Relaxed structures: NbSb on amorphous SiO2

The learned potential PET-MAD made the oxide and the electrode by melting and quenching. DFT then relaxed the atoms toward forces of 0.1 eV/Å.

A periodic stack of oxide and electrode (Nb26O68Sb26Si34), relaxed in r2SCAN:
154
Lattice="10.5 0 0 0 10.5 0 0 0 26.8208" pbc="T T T"
O 7.107 7.261 0.08
O 5.563 5.104 0.354
Si 3.746 8.223 0.445
Si 5.412 3.547 0.759
O 9.592 3.686 0.848
O 6.922 2.965 0.88
Si 0.484 4.544 0.946
Si 6.113 6.454 1.057
O 7.436 9.729 1.099
O 1.806 3.647 1.229
O 4.853 7.43 1.32
O 3.012 9.262 1.427
Si 8.361 2.966 1.645
O 2.74 1.342 1.944
O 8.774 1.423 1.872
O 4.426 3.436 2.05
Si 2.877 2.927 2.206
O 0.282 5.574 2.177
Si 8.222 10.466 2.304
O 6.961 6.05 2.378
Si 2.797 10.358 2.577
O 9.448 9.495 2.682
O 8.069 3.719 3.057
O 1.429 10.008 3.335
O 7.238 0.164 3.569
Si 7.621 5.186 3.585
O 2.519 3.295 3.736
Si 0.06 6.072 3.696
Si 0.118 9.19 3.748
O 3.982 10.365 3.681
O 0.431 7.627 3.778
O 8.997 5.87 4.126
O 5.043 7.315 4.325
O 6.456 5.053 4.725
O 1.135 5.341 4.667
O 0.252 1.701 4.779
Si 2.354 4.329 4.964
Si 6.971 0.137 5.162
Si 5.157 5.911 5.199
O 10.124 9.661 5.222
Si 4.095 0.173 5.267
O 3.783 5.053 5.254
O 5.556 0.897 5.481
O 6.75 9.076 5.618
Si 5.379 8.198 5.694
Si 9.876 0.67 5.756
O 2.806 0.995 5.77
O 8.264 0.831 5.899
Si 1.431 1.835 5.961
O 4.182 9.238 6.044
O 1.887 3.373 6.21
O 5.449 6.803 6.583
O 0.378 1.082 7.022
Sb 10.23 5.403 8.251
Sb 2.321 6.457 8.855
Sb 7.615 2.568 9.156
Sb 5.085 4.093 9.34
Sb 1.639 9.174 9.314
Sb 3.196 1.5 9.414
Sb 5.833 10.399 9.559
Sb 9.06 8.843 9.665
Sb 7.554 6.188 9.767
Nb 1.808 3.903 9.968
Sb 0.072 1.489 10.371
Nb 9.63 3.992 10.628
Sb 4.753 7.997 10.644
Nb 0.219 6.646 10.949
Nb 7.923 0.712 11.339
Nb 3.631 5.358 11.409
Nb 5.128 2.069 11.506
Nb 3.152 10.097 11.625
Nb 6.92 4.187 11.893
Nb 0.148 9.73 11.902
Nb 2.148 2.331 12.189
Nb 8.021 7.83 12.242
Nb 5.925 9.616 12.82
Sb 2.015 7.803 12.852
Sb 9.337 5.261 12.978
Nb 1.576 4.943 13.067
Nb 9.771 2.37 13.17
Sb 5.588 6.646 13.376
Nb 6.902 2.109 13.685
Nb 4.45 4.083 13.729
Sb 4.034 0.924 13.918
Sb 8.664 10.21 14.001
Nb 9.972 7.624 14.273
Nb 1.215 10.409 14.336
Nb 7.478 5.053 14.873
Nb 3.838 8.562 14.879
Sb 1.493 2.67 15.06
Nb 7.116 8.191 15.318
Nb 10.358 4.787 15.596
Nb 6.118 0.17 15.663
Sb 2.662 5.729 15.656
Nb 9.008 2.05 15.771
Sb 5.827 3.148 16.213
Nb 5.383 6.025 16.21
Sb 1.261 8.458 16.408
Nb 3.335 0.04 16.523
Sb 8.88 6.84 16.922
Sb 0.538 0.66 17.274
Sb 5.037 8.507 17.487
Sb 8.371 4.042 17.646
Sb 7.989 0.01 17.782
Sb 5.247 1.218 18.304
O 0.287 7.548 19.652
O 1.148 2.143 20.276
O 0.627 4.901 20.462
O 1.872 9.899 20.587
Si 0.819 8.636 20.794
Si 0.131 6.393 20.858
Si 0.531 3.411 21.127
Si 1.779 0.938 21.215
O 9.488 3.064 21.377
O 9.96 9.312 21.363
O 9.137 6.276 21.505
O 3.122 1.666 21.818
O 1.118 7.345 21.822
O 6.934 2.92 22.026
O 3.979 6.978 22.141
O 6.777 7.415 22.242
O 8.579 0.721 22.318
Si 8.43 2.311 22.32
O 0.751 0.766 22.473
O 1.366 3.475 22.528
O 3.788 4.351 22.534
Si 9.911 10.36 22.582
Si 8.088 6.563 22.717
Si 2.901 2.998 22.778
Si 5.32 7.504 22.956
O 7.454 5.223 23.336
Si 3.727 5.794 23.293
Si 7.052 3.692 23.493
O 5.107 8.998 23.519
O 8.437 2.877 23.874
O 8.853 7.312 23.919
O 9.947 9.681 24.024
O 5.075 6.324 24.108
O 3.261 2.532 24.28
O 2.487 5.789 24.337
O 5.789 3.38 24.413
O 5.166 0.787 24.745
Si 9.82 8.268 24.784
Si 5.374 9.708 24.945
Si 4.708 2.304 24.967
O 0.757 7.599 24.99
O 6.9 9.422 25.383
Si 1.699 6.45 25.605
O 4.394 9.095 26.067
O 9.209 8.59 26.247
O 0.788 5.351 26.389
O 4.588 2.652 26.523
Si 7.658 8.756 26.646
O 2.723 7.134 26.652

A periodic stack of oxide and electrode (Nb26O68Sb26Si34), relaxed in r2SCAN:
154
Lattice="10.5 0 0 0 10.5 0 0 0 27.9226" pbc="T T T"
O 5.335 1.8 0.118
O 8.284 8.657 0.679
Si 9.661 7.804 0.836
Si 6.819 9.209 1.044
O 3.225 0.589 1.1
Si 5.925 1.647 1.613
O 0.112 8.866 1.555
O 6.712 0.232 1.687
O 9.863 6.435 1.717
O 6.551 3.096 2.132
O 6.339 8.071 2.064
O 1.009 0.585 2.249
O 2.01 6.277 2.325
O 4.23 4.669 2.422
Si 2.579 0.93 2.571
O 4.643 1.911 2.687
Si 0.469 5.907 2.803
Si 0.059 9.919 2.75
Si 5.167 3.472 2.994
O 0.416 4.299 3.018
Si 3.389 5.906 3.115
O 9.103 0.012 3.237
O 2.201 2.386 3.256
O 4.41 7.132 3.367
Si 5.93 7.66 3.541
O 3.163 10.348 3.658
Si 0.87 3.046 3.951
O 0.674 9.209 4.06
O 0.09 6.56 4.236
O 10.002 2.218 4.254
O 6.88 6.554 4.301
O 6.128 8.999 4.444
O 5.378 3.764 4.546
Si 9.026 0.956 4.586
O 2.885 5.508 4.579
O 7.476 1.365 4.974
Si 3.454 10.324 5.26
O 4.586 1.014 5.4
O 1.462 3.461 5.416
Si 0.559 9.612 5.619
O 9.772 0.112 5.787
Si 10.456 6.677 5.841
Si 2.32 4.753 5.87
Si 7.245 6.41 5.904
Si 6.128 1.239 5.95
O 4.182 9.043 6.008
O 1.975 10.361 5.99
Si 5.821 8.998 6.052
Si 5.307 3.998 6.153
O 8.862 6.317 6.165
O 0.266 8.195 6.368
O 6.399 5.151 6.492
O 1.146 5.737 6.506
O 3.751 4.323 6.612
O 6.574 7.706 6.661
O 5.926 2.621 6.786
O 6.401 10.345 6.758
Sb 2.443 5.669 9.537
Sb 7.732 2.829 9.646
Sb 3.302 9.67 9.791
Sb 9.759 5.415 9.86
Sb 0.72 2.336 10.462
Sb 5.023 7.245 10.491
Sb 9.628 8.811 10.462
Sb 5.912 0.252 10.654
Sb 3.977 3.945 11.079
Nb 6.947 5.149 11.195
Nb 8.727 0.843 11.378
Nb 1.333 10.375 11.654
Nb 7.186 8.507 11.929
Nb 9.126 3.595 12.097
Nb 1.226 4.981 12.058
Nb 6.244 2.692 12.225
Nb 9.365 6.46 12.397
Sb 1.507 7.735 12.538
Nb 4.05 8.925 12.6
Nb 5.077 5.823 13.071
Sb 3.415 1.042 13.405
Nb 0.657 1.904 13.353
Nb 9.529 9.362 13.434
Nb 6.156 0.099 13.501
Sb 8.382 1.617 14.083
Sb 7.51 4.74 14.194
Sb 2.801 4.394 14.319
Sb 6.032 8.02 14.576
Nb 1.48 9.717 14.747
Nb 0.202 6.809 14.814
Nb 3.184 7.15 14.829
Nb 5.186 2.769 14.888
Nb 10.289 3.919 14.892
Nb 4.036 9.811 15.665
Nb 2.204 2.159 15.788
Nb 5.554 5.557 16.023
Nb 10.092 1 16.151
Sb 9.309 8.783 16.236
Sb 6.104 0.787 16.721
Nb 7.996 2.92 16.683
Nb 2.018 5.346 16.811
Nb 9.006 5.811 16.813
Nb 1.385 8.029 17.082
Sb 4.176 3.452 17.53
Sb 2.083 0.144 17.649
Sb 3.994 7.359 17.615
Sb 0.169 3.511 17.768
Sb 7.091 7.682 17.889
Sb 6.9 4.895 18.606
Sb 9.362 1.317 18.935
Sb 0.13 6.425 18.991
Sb 6.637 2.069 19.305
O 9.61 9.143 20.515
O 2.077 8.362 21.069
Si 0.599 9.005 21.322
O 7.624 7.566 21.367
O 0.964 0.078 21.48
O 4.868 8.106 21.561
O 3.271 6.107 21.721
Si 3.294 7.715 21.923
Si 8.791 8.603 21.855
O 5.831 5.668 22.01
Si 6.19 7.262 22.094
O 1.574 2.429 22.403
O 10.273 8.219 22.542
O 3.846 3.772 22.626
Si 4.366 5.293 22.618
Si 1.083 0.948 22.809
O 8.035 9.531 22.981
Si 2.414 3.453 23.333
O 3.046 8.007 23.511
O 1.551 4.798 23.675
O 6.42 7.65 23.655
O 10.248 0.877 23.79
O 1.997 0.183 23.96
O 4.38 5.871 24.146
Si 7.312 8.846 24.29
O 2.71 2.741 24.747
Si 3.573 7.135 24.79
Si 0.699 0.213 24.987
O 10.425 6.466 24.976
Si 1.188 5.453 25.134
O 6.304 9.796 25.139
O 8.442 8.208 25.257
O 0.311 9.246 25.519
O 2.38 6.44 25.639
Si 9.958 7.856 25.702
O 4.389 8.091 25.794
O 0.881 1.366 26.128
Si 1.828 2.71 26.104
O 1.04 4.153 26.149
Si 5.15 9.443 26.251
O 4.067 0.14 26.496
O 2.902 2.493 27.284
O 10.082 7.455 27.257
Si 3.847 1.24 27.681
O 5.89 9.178 27.658
